Relaxed surfaces of HfSnCa2N4 (R-3m)

Miller indices refer to the conventional cell with roughly a = 3.3 Å, c = 33.2 Å. A slab's termination, or an adsorbate's site, needn't be the most stable one. Unless it was free, the lattice is the bulk crystal's, which may come from another functional.

A (01-18) slab (10 Ca, 5 Hf, 20 N and 5 Sn atoms), relaxed in r2SCAN+rVV10:
40
Lattice="3.2847 0 0 0 13.4152 0 0 0 24.6289" pbc="T T F"
N 0 3.395 7.533
Ca 1.642 5.25 7.466
Ca 1.642 11.961 7.486
N 0 10.061 7.613
N 0 0.4 7.698
Sn 1.642 1.942 7.724
N 0 7.075 7.774
Hf 1.642 8.634 7.791
N 1.642 1.805 9.909
Hf 0 6.919 9.942
N 1.642 8.503 9.855
Sn 0 0.269 9.96
Ca 0 3.618 9.962
Ca 0 10.403 9.979
N 1.642 12.184 10.031
N 1.642 5.458 10.066
N 0 0.181 12.212
N 0 6.879 12.189
Ca 1.642 2.013 12.329
Hf 1.642 5.373 12.314
Ca 1.642 8.733 12.3
Sn 1.642 12.08 12.314
N 0 3.866 12.44
N 0 10.564 12.416
Ca 0 0.343 14.65
N 1.642 5.287 14.562
N 1.642 11.976 14.598
Hf 0 3.826 14.687
Ca 0 7.128 14.666
N 1.642 8.94 14.72
Sn 0 10.476 14.669
N 1.642 2.243 14.774
Hf 1.642 2.111 16.838
N 0 3.671 16.855
Sn 1.642 8.804 16.905
N 0 10.345 16.931
N 0 0.685 17.016
N 0 7.351 17.096
Ca 1.642 12.2 17.143
Ca 1.642 5.495 17.163

A (0 1 -1 11) slab (20 Ca, 10 Hf, 40 N and 10 Sn atoms), relaxed in r2SCAN+rVV10 with the first 30 atoms held:
80
Lattice="6.5694 0 0 1.6423 15.2058 0 0 0 25.3695" pbc="T T F"
N 1.642 9.387 10.999
N 4.927 9.387 10.999
Hf 3.285 10.899 11.122
Hf 6.569 10.899 11.122
N 1.642 12.412 11.245
N 4.927 12.412 11.245
Ca 3.285 14.224 11.65
Ca 6.569 14.224 11.65
N 3.285 0.796 12.023
N 6.569 0.796 12.023
Sn 1.642 2.321 12.157
Sn 4.927 2.321 12.157
N 3.285 3.845 12.291
N 6.569 3.845 12.291
Ca 1.642 5.623 12.664
Ca 4.927 5.623 12.664
N 3.285 7.435 13.069
N 6.569 7.435 13.069
Hf 1.642 8.948 13.192
Hf 4.927 8.948 13.192
N 3.285 10.46 13.315
N 6.569 10.46 13.315
Ca 1.642 12.273 13.72
Ca 4.927 12.273 13.72
N 3.285 14.051 14.093
N 6.569 14.051 14.093
Sn 3.285 0.369 14.227
Sn 6.569 0.369 14.227
N 1.642 1.894 14.361
N 4.927 1.894 14.361
Ca 4.928 3.472 7.405
N 3.315 4.91 7.883
N 6.541 4.91 7.883
Sn 1.643 6.293 8.123
Sn 4.928 6.417 8.196
N 3.272 7.832 8.199
N 6.584 7.832 8.199
Ca 1.643 9.586 8.413
Ca 4.928 9.609 8.423
N 3.286 11.37 8.98
N 6.572 11.37 8.982
Hf 1.64 12.858 9.209
Hf 4.925 12.863 9.209
N 3.287 14.304 9.28
N 6.571 14.312 9.27
Ca 3.262 0.944 9.534
Ca 6.593 0.942 9.533
N 4.928 2.742 9.757
N 1.643 2.734 9.972
Sn 3.256 4.264 10.041
Sn 6.599 4.263 10.041
N 1.643 5.795 10.252
N 4.927 5.803 10.296
Ca 3.278 7.598 10.617
Ca 6.577 7.597 10.617
Ca 3.296 3.626 14.7
Ca 6.557 3.626 14.7
N 1.642 5.45 15.073
N 4.926 5.511 15.16
Hf 3.313 7.051 15.314
Hf 6.541 7.051 15.315
N 4.927 8.546 15.329
N 1.642 8.539 15.54
Ca 3.311 10.35 15.842
Ca 6.543 10.352 15.843
N 1.642 12.112 16.175
N 4.927 12.127 16.163
Sn 3.285 13.597 16.212
Sn 6.569 13.603 16.212
N 1.642 15.092 16.457
N 4.928 15.096 16.458
Ca 1.643 1.677 16.926
Ca 4.927 1.727 16.944
N 3.306 3.524 17.08
N 6.551 3.523 17.08
Hf 1.64 4.921 17.082
Hf 4.924 5.053 17.178
N 3.209 6.436 17.372
N 6.647 6.436 17.372
Ca 1.643 7.909 17.951
